Relaxed surfaces of Na2Sn6Cu2Zr5Ni4K (P3m1)

Miller indices refer to the conventional cell with roughly a = 4.3 Å, c = 28.3 Å. A slab's termination, or an adsorbate's site, needn't be the most stable one. Unless it was free, the lattice is the bulk crystal's, which may come from another functional.

A (0001) slab (2 Cu, 1 K, 2 Na, 4 Ni, 6 Sn and 5 Zr atoms), relaxed in r2SCAN+rVV10 with the first 14 atoms held:
20
Lattice="4.3403 0 0 -2.1701 3.7588 0 0 0 40.4748" pbc="T T F"
Sn 0 2.506 13.24
Cu 2.17 1.253 13.498
Zr 0 0 14.995
Ni 0 2.506 15.958
Sn 2.17 1.253 16.782
Zr 0 2.506 18.541
Ni 2.17 1.253 19.424
Sn 0 0 20.286
Zr 2.17 1.253 22.041
Ni 0 0 22.924
Sn 0 2.506 23.782
Zr 0 0 25.54
Ni 0 2.506 26.424
Sn 2.17 1.253 27.279
K 2.17 1.253 7.871
Na 0 0 11.319
Zr 0 2.506 29.038
Cu 2.17 1.253 29.998
Sn 0 0 30.865
Na 0 2.506 32.712

A (11-20) slab (10 Cu, 5 K, 10 Na, 20 Ni, 30 Sn and 25 Zr atoms), relaxed in r2SCAN+rVV10 with the first 20 atoms held:
100
Lattice="7.5176 0 0 0 28.374 0 0 0 24.2405" pbc="T T F"
Na 0 0.003 12.12
Sn 2.506 1.941 12.12
Cu 5.012 2.199 12.12
Zr 0 3.695 12.12
Ni 2.506 4.659 12.12
Sn 5.012 5.483 12.12
Zr 2.506 7.241 12.12
Ni 5.012 8.124 12.12
Sn 0 8.986 12.12
Zr 5.012 10.741 12.12
Ni 0 11.625 12.12
Sn 2.506 12.482 12.12
Zr 0 14.24 12.12
Ni 2.506 15.124 12.12
Sn 5.012 15.98 12.12
Zr 2.506 17.733 12.12
Cu 5.012 18.713 12.12
Sn 0 19.531 12.12
Na 2.506 21.395 12.12
K 5.012 24.854 12.12
K 7.134 16.817 5
Na 7.237 0.54 7.275
Sn 2.357 2.219 7.316
Sn 0.154 19.054 7.498
Sn 4.997 5.521 7.603
Sn 7.515 8.956 7.636
Sn 2.54 12.425 7.641
Sn 5.048 15.786 7.562
Cu 4.849 2.888 7.698
Cu 5.145 18.511 7.747
Na 2.454 21.129 7.725
Zr 7.482 3.91 7.86
Zr 2.46 7.233 7.901
Ni 4.971 8.121 7.928
Zr 5.02 10.705 7.893
Zr 0.068 14.175 7.925
Ni 2.484 15.059 7.947
Zr 2.616 17.557 7.919
Ni 2.512 4.682 7.995
Ni 7.503 11.588 7.956
Na 3.629 0.27 9.551
Na 6.432 21.167 9.596
K 1.212 24.977 9.559
Sn 6.255 1.981 9.843
Cu 1.307 2.323 9.802
Zr 6.238 7.279 9.932
Zr 1.235 10.76 9.931
Zr 3.751 14.237 9.943
Zr 6.275 17.703 9.937
Cu 1.263 18.72 9.933
Sn 3.797 19.503 9.907
Zr 3.732 3.776 10.014
Ni 6.275 4.68 9.972
Sn 1.219 5.533 10.026
Ni 1.26 8.12 9.961
Sn 3.723 8.995 9.99
Ni 3.784 11.592 9.958
Sn 6.235 12.487 9.994
Ni 6.285 15.108 9.955
Sn 1.245 15.978 10.006
Zr 3.732 3.776 14.227
Sn 1.219 5.533 14.214
Sn 6.235 12.487 14.246
Sn 1.245 15.978 14.235
Ni 6.275 4.68 14.269
Zr 6.238 7.279 14.309
Ni 1.26 8.12 14.28
Sn 3.723 8.995 14.251
Zr 1.235 10.76 14.31
Ni 3.784 11.592 14.282
Zr 3.751 14.237 14.297
Ni 6.285 15.108 14.286
Zr 6.275 17.703 14.303
Cu 1.263 18.72 14.307
Sn 3.797 19.503 14.333
Sn 6.255 1.981 14.398
Cu 1.307 2.323 14.438
Na 6.432 21.167 14.644
Na 3.629 0.27 14.69
K 1.212 24.977 14.682
Ni 2.512 4.682 16.245
Zr 2.46 7.233 16.34
Ni 4.971 8.121 16.312
Zr 5.02 10.705 16.347
Ni 7.503 11.588 16.284
Zr 0.068 14.175 16.316
Ni 2.484 15.059 16.294
Zr 2.616 17.557 16.321
Zr 7.482 3.91 16.38
Cu 4.849 2.888 16.543
Cu 5.145 18.511 16.493
Na 2.454 21.129 16.515
Sn 4.997 5.521 16.638
Sn 7.515 8.956 16.604
Sn 2.54 12.425 16.599
Sn 5.048 15.786 16.678
Sn 0.154 19.054 16.743
Sn 2.357 2.219 16.924
Na 7.237 0.54 16.966
K 7.134 16.817 19.24

A (0001) slab (2 Cu, 1 K, 2 Na, 4 Ni, 6 Sn and 5 Zr atoms), relaxed in r2SCAN+rVV10 with the first 14 atoms held:
20
Lattice="4.3403 0 0 -2.1701 3.7588 0 0 0 40.411" pbc="T T F"
Ni 0 2.506 12.435
Sn 2.17 1.253 13.259
Zr 0 2.506 15.018
Ni 2.17 1.253 15.901
Sn 0 0 16.763
Zr 2.17 1.253 18.518
Ni 0 0 19.401
Sn 0 2.506 20.259
Zr 0 0 22.017
Ni 0 2.506 22.901
Sn 2.17 1.253 23.756
Zr 0 2.506 25.51
Cu 2.17 1.253 26.49
Sn 0 0 27.307
Na 0 0 7.843
Sn 0 2.506 9.703
Cu 2.17 1.253 10.004
Zr 0 0 11.485
Na 0 2.506 29.177
K 2.17 1.253 32.724

A (11-21) slab (10 Cu, 5 K, 10 Na, 20 Ni, 30 Sn and 25 Zr atoms), relaxed in r2SCAN+rVV10 with the first 36 atoms held:
100
Lattice="7.5176 0 0 3.7588 28.4569 0 0 0 26.1104" pbc="T T F"
Ni 6.265 14.915 11.097
Sn 8.77 15.768 11.162
Zr 6.265 17.516 11.296
Cu 8.77 18.493 11.371
Sn 3.759 19.309 11.433
Na 6.265 21.167 11.575
K 8.77 24.617 11.839
Na 3.759 28.129 12.108
Sn 2.506 1.604 12.255
Cu 5.012 1.861 12.275
Zr 7.518 3.353 12.389
Ni 2.506 4.314 12.463
Sn 5.012 5.136 12.525
Zr 2.506 6.889 12.66
Ni 5.012 7.77 12.727
Sn 7.518 8.629 12.793
Zr 5.012 10.379 12.926
Ni 7.518 11.26 12.994
Sn 2.506 12.115 13.059
Zr 7.518 13.868 13.193
Ni 2.506 14.749 13.261
Sn 5.012 15.602 13.326
Zr 2.506 17.35 13.46
Cu 5.012 18.328 13.534
Sn 7.518 19.143 13.597
Na 10.023 21.002 13.739
K 5.012 24.451 14.003
Na 7.518 27.964 14.271
Sn 6.265 1.439 14.419
Cu 1.253 1.696 14.439
Zr 3.759 3.188 14.553
Ni 6.265 4.149 14.626
Sn 1.253 4.97 14.689
Zr 6.265 6.724 14.823
Ni 1.253 7.604 14.891
Sn 3.759 8.463 14.956
K 7.1 17.099 6.325
Na 7.162 0.717 7.189
Sn 2.343 2.288 7.462
Cu 4.847 2.899 7.907
Sn 4.985 5.531 8.018
Zr 7.473 3.93 8.146
Sn 7.51 8.951 8.321
Ni 2.504 4.672 8.355
Zr 2.453 7.215 8.457
Ni 4.968 8.096 8.549
Sn 2.528 12.416 8.594
Zr 5.015 10.677 8.711
Ni 7.496 11.554 8.839
Sn 5.034 15.803 8.78
Zr 7.565 14.137 8.986
Sn 7.638 19.117 9.029
Ni 2.482 15.028 9.065
Cu 5.118 18.513 9.2
Zr 2.594 17.546 9.251
Na 9.969 21.11 9.37
Na 3.576 0.21 9.557
Sn 6.254 1.814 9.972
Cu 1.3 2.219 9.968
Zr 3.728 3.612 10.291
Ni 6.272 4.496 10.32
Sn 1.215 5.352 10.449
Zr 6.236 7.096 10.48
Ni 1.256 7.936 10.576
Sn 3.722 8.806 10.673
Zr 8.749 10.569 10.744
Ni 3.781 11.398 10.835
Sn 6.233 12.293 10.94
Zr 3.747 14.038 11.014
Zr 8.765 10.222 15.112
Ni 3.792 11.057 15.152
Sn 6.243 11.955 15.18
Zr 3.754 13.696 15.361
Ni 6.288 14.567 15.419
Sn 8.763 15.44 15.431
Zr 6.27 17.149 15.642
Cu 8.779 18.175 15.718
Sn 3.798 18.969 15.803
Na 6.468 20.528 16.227
Zr 7.551 3.136 16.635
Cu 4.993 2.1 16.714
Ni 2.516 4.032 16.658
Sn 2.447 1.384 16.802
Na 11.061 28.199 16.781
Zr 2.479 6.568 16.899
Ni 5.007 7.435 16.914
Sn 5.023 4.811 16.982
Ni 7.513 10.911 17.145
Zr 5.038 10.028 17.152
Sn 7.522 8.261 17.263
Zr 7.591 13.483 17.373
Ni 2.491 14.363 17.412
Sn 2.546 11.714 17.525
Zr 2.619 16.852 17.629
Sn 5.049 15.059 17.858
Cu 5.137 17.798 17.891
Sn 7.673 18.289 18.182
Na 10.041 20.289 18.207
K 3.563 3.13 19.593
K 7.115 15.892 20.491

A (01-12) slab (6 Cu, 3 K, 6 Na, 12 Ni, 18 Sn and 15 Zr atoms), relaxed in r2SCAN+rVV10 with the first 22 atoms held:
60
Lattice="4.3403 0 0 0 29.353 0 0 0 26.1586" pbc="T T F"
Sn 0 16.089 11.112
Sn 2.17 19.842 11.413
Zr 0 3.572 11.836
Zr 2.17 7.321 12.139
Na 0 21.965 12.147
Zr 0 11.025 12.453
K 2.17 25.63 12.472
Na 0 0.003 12.781
Ni 2.17 4.824 12.8
Zr 2.17 14.728 12.768
Ni 0 8.495 13.124
Zr 0 18.425 13.085
Ni 2.17 12.199 13.438
Sn 2.17 2.197 13.496
Sn 0 5.942 13.8
Ni 0 15.903 13.753
Cu 2.17 19.694 14.045
Sn 2.17 9.649 14.114
Sn 0 13.349 14.43
Cu 0 2.767 14.641
Sn 2.17 17.051 14.745
Sn 0 20.805 15.047
Sn 0 18.235 7.667
Na 2.17 20.483 8.318
Zr 2.17 2.914 8.356
Zr 0 6.516 8.584
K 0 24.288 8.648
Zr 2.17 10.122 8.905
Ni 0 4.083 9.088
Zr 0 13.798 9.219
Zr 2.17 17.294 9.398
Ni 2.17 7.633 9.46
Na 2.17 28.457 9.451
Sn 0 1.381 9.589
Ni 0 11.266 9.763
Ni 2.17 14.873 10.146
Sn 2.17 5.107 10.193
Cu 0 18.72 10.361
Sn 0 8.748 10.508
Sn 2.17 12.386 10.814
Cu 2.17 1.822 10.949
Zr 2.17 4.5 15.387
Zr 0 8.26 15.76
Zr 2.17 11.982 16.09
Na 2.17 22.777 16.151
Zr 0 15.719 16.415
Na 2.17 1.069 16.496
Ni 0 5.723 16.501
K 0 26.643 16.59
Ni 2.17 9.45 16.726
Zr 2.17 19.337 16.717
Ni 0 13.158 17.047
Sn 0 3.161 17.235
Sn 2.17 6.949 17.284
Ni 2.17 16.863 17.371
Sn 0 10.615 17.526
Cu 0 20.582 17.651
Sn 2.17 14.324 17.851
Cu 2.17 4.433 17.95
Sn 0 18.03 18.281

A (10-10) slab (6 Cu, 3 K, 6 Na, 12 Ni, 18 Sn and 15 Zr atoms), relaxed in r2SCAN+rVV10 with the first 27 atoms held:
60
Lattice="4.3403 0 0 0 28.374 0 0 0 29.3422" pbc="T T F"
Sn 0 1.941 12.792
Ni 0 4.659 12.792
Zr 0 7.241 12.792
Sn 0 12.482 12.792
Ni 0 15.124 12.792
Zr 0 17.733 12.792
Na 0 21.395 12.792
Cu 2.17 2.199 14.045
Sn 2.17 5.483 14.045
Ni 2.17 8.124 14.045
Zr 2.17 10.741 14.045
Sn 2.17 15.98 14.045
Cu 2.17 18.713 14.045
K 2.17 24.854 14.045
Na 0 0.003 15.298
Zr 0 3.695 15.298
Sn 0 8.986 15.298
Ni 0 11.625 15.298
Zr 0 14.24 15.298
Sn 0 19.531 15.298
Sn 2.17 1.941 16.55
Ni 2.17 4.659 16.55
Zr 2.17 7.241 16.55
Sn 2.17 12.482 16.55
Ni 2.17 15.124 16.55
Zr 2.17 17.733 16.55
Na 2.17 21.395 16.55
Zr 0 4.006 7.975
Na 0 0.081 8.184
Sn 2.17 2.175 8.756
Ni 2.17 4.914 8.988
Zr 2.17 7.379 9.14
K 0 17.336 9.3
Cu 0 2.301 10.223
Sn 0 5.605 10.349
Ni 0 8.235 10.276
Zr 0 10.775 10.373
Na 2.17 0.137 11.407
Sn 2.17 19.273 11.412
Zr 2.17 3.713 11.502
Ni 2.17 11.662 11.507
Sn 2.17 9.036 11.579
Zr 2.17 14.241 11.658
Cu 0 2.978 17.719
Sn 0 5.582 17.708
Ni 0 8.145 17.79
Zr 0 10.739 17.805
Sn 0 15.989 17.789
Cu 0 18.742 17.815
K 0 0.026 18.842
Sn 2.17 9.06 18.862
Ni 2.17 11.634 19.031
Zr 2.17 14.271 19.072
Sn 2.17 19.566 19.093
Sn 0 12.552 20.1
Ni 0 15.121 20.282
Zr 0 17.675 20.29
Na 0 20.924 20.965
Sn 2.17 16.002 21.477
Cu 2.17 18.617 21.535

A (10-10) slab (10 Cu, 5 K, 10 Na, 20 Ni, 30 Sn and 25 Zr atoms), relaxed in r2SCAN+rVV10 with the first 27 atoms held:
100
Lattice="4.3403 0 0 0 28.374 0 0 0 36.8598" pbc="T T F"
Sn 2.17 1.941 16.55
Ni 2.17 4.659 16.55
Zr 2.17 7.241 16.55
Sn 2.17 12.482 16.55
Ni 2.17 15.124 16.55
Zr 2.17 17.733 16.55
Na 2.17 21.395 16.55
Cu 0 2.199 17.803
Sn 0 5.483 17.803
Ni 0 8.124 17.803
Zr 0 10.741 17.803
Sn 0 15.98 17.803
Cu 0 18.713 17.803
K 0 24.854 17.803
Na 2.17 0.003 19.056
Zr 2.17 3.695 19.056
Sn 2.17 8.986 19.056
Ni 2.17 11.625 19.056
Zr 2.17 14.24 19.056
Sn 2.17 19.531 19.056
Sn 0 1.941 20.309
Ni 0 4.659 20.309
Zr 0 7.241 20.309
Sn 0 12.482 20.309
Ni 0 15.124 20.309
Zr 0 17.733 20.309
Na 0 21.395 20.309
Zr 0 4.121 7.95
Na 0 0.144 8.14
Sn 2.17 2.268 8.682
Ni 2.17 5.013 8.978
Zr 2.17 7.464 9.154
K 0 17.016 9.189
Cu 0 2.381 10.14
Ni 0 8.288 10.318
Sn 0 5.685 10.363
Zr 0 10.816 10.402
Sn 2.17 18.891 11.229
Na 2.17 0.188 11.306
Zr 2.17 3.776 11.438
Ni 2.17 11.671 11.546
Sn 2.17 9.067 11.618
Zr 2.17 14.235 11.673
Na 0 20.905 12.378
Sn 0 1.994 12.689
Zr 0 17.563 12.722
Ni 0 4.691 12.79
Sn 0 12.472 12.843
Ni 0 15.05 12.805
Zr 0 7.301 12.854
K 2.17 24.742 13.484
Cu 2.17 2.248 13.998
Sn 2.17 5.492 14.038
Cu 2.17 18.669 13.962
Ni 2.17 8.141 14.088
Zr 2.17 10.759 14.083
Sn 2.17 15.953 14.085
Na 0 0.032 15.203
Sn 0 19.462 15.224
Zr 0 3.702 15.282
Sn 0 9.002 15.332
Ni 0 11.617 15.335
Zr 0 14.227 15.311
Ni 2.17 8.11 21.544
Sn 2.17 5.459 21.563
Zr 2.17 10.743 21.558
Sn 2.17 15.999 21.56
Cu 2.17 18.725 21.564
Cu 2.17 2.084 21.708
K 2.17 24.876 22.105
Na 0 0.038 22.695
Zr 0 3.64 22.732
Sn 0 8.988 22.788
Ni 0 11.633 22.793
Zr 0 14.256 22.808
Sn 0 19.573 22.8
Zr 2.17 7.206 24.027
Sn 2.17 12.51 24.043
Ni 2.17 15.164 24.048
Ni 2.17 4.553 24.07
Zr 2.17 17.774 24.084
Na 2.17 21.406 24.118
Sn 2.17 1.834 24.327
Cu 0 2.98 25.223
Sn 0 5.557 25.167
Ni 0 8.129 25.259
Zr 0 10.74 25.291
Sn 0 16.012 25.294
Cu 0 18.781 25.321
Sn 2.17 9.05 26.325
K 0 28.248 26.335
Ni 2.17 11.636 26.51
Zr 2.17 14.28 26.569
Sn 2.17 19.594 26.621
Sn 0 12.555 27.584
Ni 0 15.126 27.776
Zr 0 17.687 27.787
Na 0 20.934 28.504
Sn 2.17 16.01 28.973
Cu 2.17 18.622 29.042

A (11-21) slab (10 Cu, 5 K, 10 Na, 20 Ni, 30 Sn and 25 Zr atoms), relaxed in r2SCAN+rVV10 with the first 38 atoms held:
100
Lattice="7.5176 0 0 3.7588 28.4569 0 0 0 26.2369" pbc="T T F"
Ni 5.012 7.77 11.096
Sn 7.518 8.629 11.161
Zr 5.012 10.379 11.295
Ni 7.518 11.26 11.363
Sn 2.506 12.115 11.428
Zr 7.518 13.868 11.562
Ni 2.506 14.749 11.629
Sn 5.012 15.602 11.695
Zr 2.506 17.35 11.828
Cu 5.012 18.328 11.903
Sn 7.518 19.143 11.965
Na 10.023 21.002 12.108
K 5.012 24.451 12.371
Na 7.518 27.964 12.64
Sn 6.265 1.439 12.788
Cu 1.253 1.696 12.807
Zr 3.759 3.188 12.922
Ni 6.265 4.149 12.995
Sn 1.253 4.97 13.058
Zr 6.265 6.724 13.192
Ni 1.253 7.604 13.259
Sn 3.759 8.463 13.325
Zr 8.77 10.213 13.459
Ni 3.759 11.094 13.526
Sn 6.265 11.949 13.592
Zr 3.759 13.702 13.726
Ni 6.265 14.584 13.793
Sn 8.77 15.437 13.858
Zr 6.265 17.185 13.992
Cu 8.77 18.162 14.067
Sn 3.759 18.978 14.129
Na 6.265 20.837 14.271
K 8.77 24.286 14.535
Na 3.759 27.798 14.804
Sn 2.506 1.273 14.952
Cu 5.012 1.53 14.971
Zr 7.518 3.022 15.085
Ni 2.506 3.983 15.159
Na 7.214 4.237 6.21
K 3.173 0.192 7.429
Na 3.55 16.732 7.496
Sn 6.181 1.981 8.103
Cu 1.149 2.766 8.449
K 8.857 21.118 8.432
Sn 1.244 5.388 8.621
Zr 3.785 3.701 8.682
Sn 3.757 8.787 8.838
Ni 6.261 4.511 8.865
Zr 6.212 7.056 8.965
Ni 1.23 7.941 9.064
Sn 6.295 12.256 9.134
Zr 8.779 10.524 9.223
Sn 8.788 15.61 9.305
Ni 3.767 11.37 9.359
Zr 3.824 13.96 9.518
Sn 3.868 18.988 9.527
Ni 6.238 14.881 9.595
Cu 8.867 18.27 9.719
Zr 6.351 17.404 9.759
Na 11.136 28.378 10.248
Sn 2.498 1.643 10.505
Cu 5.065 1.921 10.499
Na 5.678 21.14 10.619
Zr 7.483 3.399 10.836
Ni 2.515 4.326 10.831
Sn 4.989 5.176 10.969
Zr 2.498 6.921 11.012
Sn 5.002 4.835 15.161
Zr 2.493 6.572 15.375
Ni 5.031 7.42 15.416
Sn 7.496 8.301 15.452
Zr 5.002 10.055 15.64
Ni 7.553 10.888 15.683
Sn 2.491 11.79 15.719
Zr 7.526 13.531 15.882
Ni 2.539 14.389 15.949
Sn 5 15.26 15.955
Zr 2.506 16.971 16.157
Cu 5.01 17.99 16.259
Sn 7.531 18.854 16.363
Na 2.794 20.264 16.821
Zr 3.757 2.991 17.141
Ni 6.29 3.84 17.135
Cu 1.155 1.976 17.245
Na 7.389 27.942 17.2
Sn 6.155 1.257 17.379
Zr 6.243 6.386 17.402
Ni 1.237 7.262 17.435
Sn 1.273 4.623 17.569
Zr 8.796 9.848 17.671
Ni 3.753 10.747 17.679
Sn 3.774 8.091 17.781
Zr 3.826 13.33 17.943
Ni 6.287 14.16 17.902
Sn 6.302 11.528 18.054
Zr 6.429 16.655 18.092
Sn 8.868 14.916 18.392
Cu 8.902 17.651 18.398
Sn 3.903 17.856 18.773
K 6.633 20.064 19.556

A (11-23) slab (10 Cu, 5 K, 10 Na, 20 Ni, 30 Sn and 25 Zr atoms), relaxed in r2SCAN+rVV10 with the first 48 atoms held:
100
Lattice="7.5176 0 0 3.7588 29.1113 0 0 0 28.8047" pbc="T T F"
Cu 5.012 18.239 11.964
Na 3.759 28.144 12.01
Sn 7.518 19.036 12.147
Zr 8.77 9.984 12.297
Sn 2.506 0.921 12.444
Cu 5.012 1.172 12.501
Ni 3.759 10.845 12.494
Na 10.023 20.853 12.564
Sn 6.265 11.681 12.686
Zr 7.518 2.631 12.836
Ni 2.506 3.57 13.051
Zr 3.759 13.394 13.079
Sn 5.012 4.373 13.236
Ni 6.265 14.256 13.277
K 5.012 24.225 13.338
Sn 8.77 15.09 13.468
Zr 2.506 6.087 13.629
Ni 5.012 6.948 13.826
Zr 6.265 16.799 13.86
Sn 7.518 7.788 14.019
Cu 8.77 17.754 14.079
Na 7.518 27.659 14.126
Sn 3.759 18.551 14.262
Zr 5.012 9.499 14.412
Sn 6.265 0.436 14.559
Cu 1.253 0.687 14.616
Ni 7.518 10.359 14.609
Na 6.265 20.368 14.679
Sn 2.506 11.195 14.801
Zr 3.759 2.146 14.951
Ni 6.265 3.085 15.167
Zr 7.518 12.909 15.194
Sn 1.253 3.888 15.351
Ni 2.506 13.771 15.392
K 8.77 23.74 15.453
Sn 5.012 14.604 15.583
Zr 6.265 5.602 15.744
Ni 1.253 6.463 15.942
Zr 2.506 16.313 15.975
Sn 3.759 7.303 16.134
Cu 5.012 17.269 16.195
Na 3.759 27.173 16.241
Sn 7.518 18.066 16.377
Zr 1.253 9.013 16.527
Cu 5.012 0.202 16.732
Ni 3.759 9.874 16.724
Sn 6.265 29.062 16.674
Na 10.023 19.883 16.794
Na 7.151 0.827 7.27
Sn 2.347 2.324 7.793
Cu 4.846 2.861 8.336
Zr 7.477 3.848 8.716
Sn 4.986 5.447 8.839
Ni 2.512 4.537 9.044
Zr 2.456 7.04 9.52
Na 7.335 29.067 9.572
Ni 4.97 7.907 9.746
Sn 7.509 8.786 9.663
Sn 6.263 1.479 10.205
Cu 1.308 1.907 10.273
Zr 5.008 10.436 10.275
Ni 7.507 11.29 10.534
Sn 2.498 12.192 10.474
Zr 3.739 3.199 10.807
K 8.593 24.528 10.778
Ni 6.28 4.076 10.954
Zr 7.526 13.867 11.042
Sn 1.221 4.895 11.212
Sn 5.014 15.592 11.178
Ni 2.492 14.71 11.32
Zr 6.241 6.616 11.504
Ni 1.261 7.43 11.727
Zr 2.485 17.245 11.828
Sn 3.733 8.283 11.948
Sn 6.234 10.718 16.87
Zr 7.502 1.673 16.952
Ni 2.505 2.58 17.1
Zr 3.75 12.425 17.323
Ni 6.284 13.267 17.502
Sn 5.031 3.282 17.603
Sn 8.757 14.128 17.648
Zr 2.511 5.098 17.745
Ni 5.003 5.957 17.896
K 5.102 22.837 17.962
Zr 6.269 15.791 18.098
Cu 8.784 16.787 18.331
Sn 7.527 6.748 18.359
Zr 5.036 8.511 18.53
Ni 7.51 9.377 18.643
Sn 3.798 17.578 18.55
Sn 2.541 10.131 19.147
Na 6.532 19.041 19.156
Zr 7.588 11.883 19.26
Ni 2.477 12.773 19.456
Sn 5.047 13.388 19.993
Zr 2.622 15.207 20.024
Cu 5.166 16.076 20.426
Sn 7.689 16.616 20.787
K 2.95 18.584 21.734
Na 7.33 13.888 22.079

A (01-13) slab (6 Cu, 3 K, 6 Na, 12 Ni, 18 Sn and 15 Zr atoms), relaxed in r2SCAN+rVV10 with the first 23 atoms held:
60
Lattice="4.3403 0 0 -2.1701 30.5326 0 0 0 25.9546" pbc="T T F"
Cu 2.17 1.58 11.188
Zr 0 18.33 11.273
Zr 2.17 14.622 11.399
Zr 0 10.907 11.527
Zr 2.17 7.192 11.655
Zr 0 3.434 11.8
Cu 2.17 19.704 12.075
Ni 0 15.906 12.237
Ni 2.17 12.191 12.365
Ni 0 8.475 12.493
Ni 2.17 4.792 12.609
Sn 0 20.926 12.938
Sn 2.17 17.164 13.085
Na 0 0.003 13.164
Sn 0 13.451 13.212
Sn 2.17 9.739 13.339
K 0 26.799 13.3
Na 2.17 23.122 13.414
Sn 0 6.021 13.469
Sn 2.17 2.266 13.612
Cu 0 2.969 14.682
Zr 2.17 19.719 14.766
Zr 0 16.01 14.892
Zr 2.17 16.82 7.857
Zr 0 13.234 8.012
Zr 2.17 9.578 8.118
Zr 0 5.961 8.22
Zr 2.17 2.35 8.456
Cu 0 18.156 8.532
Ni 2.17 14.476 8.727
Ni 0 10.82 8.833
Ni 0 3.609 9.019
Ni 2.17 7.18 8.955
Sn 2.17 19.398 9.373
K 2.17 25.251 9.548
Sn 0 15.749 9.618
Sn 2.17 12.064 9.745
Na 0 21.595 9.83
Sn 0 0.99 9.863
Sn 0 8.405 9.87
Sn 2.17 4.762 9.988
Na 0 29.256 9.996
Zr 2.17 12.285 15.025
Zr 0 8.552 15.139
Zr 2.17 4.774 15.215
Cu 0 21.095 15.642
Ni 2.17 17.278 15.708
Ni 0 13.561 15.833
Ni 2.17 9.847 15.955
Ni 0 6.121 16.174
Sn 0 18.556 16.372
Sn 2.17 14.818 16.495
Sn 2.17 22.12 16.518
Sn 0 11.096 16.613
Na 2.17 1.49 16.729
Sn 2.17 7.429 16.806
Na 0 24.18 16.994
K 2.17 28.239 17.103
Sn 0 3.665 17.21
Cu 2.17 5.011 17.77

A (11-22) slab (10 Cu, 5 K, 10 Na, 20 Ni, 30 Sn and 25 Zr atoms), relaxed in r2SCAN+rVV10 with the first 37 atoms held:
100
Lattice="7.5176 0 0 0 28.704 0 0 0 26.1524" pbc="T T F"
Sn 6.265 0.934 11.135
Sn 5.012 15.14 11.113
Cu 1.253 1.189 11.174
Zr 3.759 2.668 11.401
Zr 2.506 16.873 11.378
Ni 6.265 3.621 11.546
Cu 5.012 17.842 11.526
Sn 0 18.65 11.65
Sn 1.253 4.435 11.671
Zr 6.265 6.174 11.937
Na 2.506 20.493 11.932
Ni 1.253 7.047 12.07
Sn 3.759 7.898 12.201
Zr 1.253 9.633 12.466
K 5.012 23.912 12.455
Ni 3.759 10.506 12.6
Sn 6.265 11.354 12.729
Zr 3.759 13.092 12.995
Na 0 27.395 12.988
Ni 6.265 13.966 13.129
Sn 2.506 0.606 13.281
Cu 5.012 0.861 13.32
Sn 1.253 14.812 13.258
Zr 0 2.34 13.546
Zr 6.265 16.545 13.523
Ni 2.506 3.292 13.691
Cu 1.253 17.514 13.671
Sn 5.012 4.107 13.816
Sn 3.759 18.322 13.795
Zr 2.506 5.845 14.082
Na 6.265 20.165 14.077
Ni 5.012 6.718 14.216
Sn 0 7.57 14.346
Zr 5.012 9.305 14.611
K 1.253 23.584 14.6
Ni 0 10.178 14.745
Sn 2.506 11.026 14.874
K 3.337 16.835 6.411
K 3.239 4.682 6.504
Ni 1.354 7.7 7.977
Sn 3.701 8.579 7.955
Zr 1.198 10.27 8.318
Sn 6.276 11.991 8.294
Na 7.231 28.634 8.358
Ni 3.722 11.107 8.477
Sn 2.396 1.485 8.708
Sn 1.275 15.354 8.737
Zr 3.796 13.67 8.815
Cu 4.932 2.157 9.017
Ni 6.238 14.555 8.965
Sn 3.877 18.646 9.239
Zr 6.35 17.056 9.34
Zr 0.03 3.131 9.355
Sn 5.076 4.792 9.413
Cu 1.355 18.023 9.362
Ni 2.553 3.937 9.534
Zr 2.535 6.49 9.843
Na 6.195 20.611 9.76
Ni 4.972 7.373 9.929
Sn 7.453 8.166 10.035
Zr 5.026 9.97 10.315
Ni 0.027 10.808 10.472
Sn 2.488 11.685 10.635
Na 3.637 27.973 10.605
Zr 7.511 13.425 10.833
Ni 2.525 14.292 10.98
Zr 0.007 12.764 15.139
Ni 2.537 13.616 15.27
Sn 4.999 14.485 15.336
Na 3.691 27.24 15.448
Sn 6.267 0.335 15.523
Cu 1.306 0.529 15.581
Zr 3.71 2.078 15.647
Zr 2.506 16.175 15.681
Ni 6.26 3.022 15.829
Cu 5.009 17.183 15.844
Sn 1.198 3.868 15.869
Sn 0.019 18.032 15.987
Zr 6.221 5.576 16.282
Ni 1.208 6.413 16.344
Sn 3.769 7.316 16.523
Na 2.772 19.413 16.591
Zr 1.187 8.964 16.696
Ni 3.736 9.879 16.748
Sn 6.258 10.627 17.153
Zr 3.809 12.433 17.192
Ni 6.281 13.253 17.201
Zr 6.42 15.724 17.582
Sn 1.332 13.975 17.737
Na 7.368 27.199 17.715
Cu 4.978 0.888 17.776
Zr 0.053 1.944 17.791
Ni 2.503 2.841 17.816
Sn 2.455 0.172 17.918
Cu 1.37 16.719 17.955
Zr 2.547 5.266 18.103
Sn 5.043 3.522 18.226
Sn 3.901 16.869 18.346
Na 6.313 18.895 18.677
K 3.54 1.737 20.736
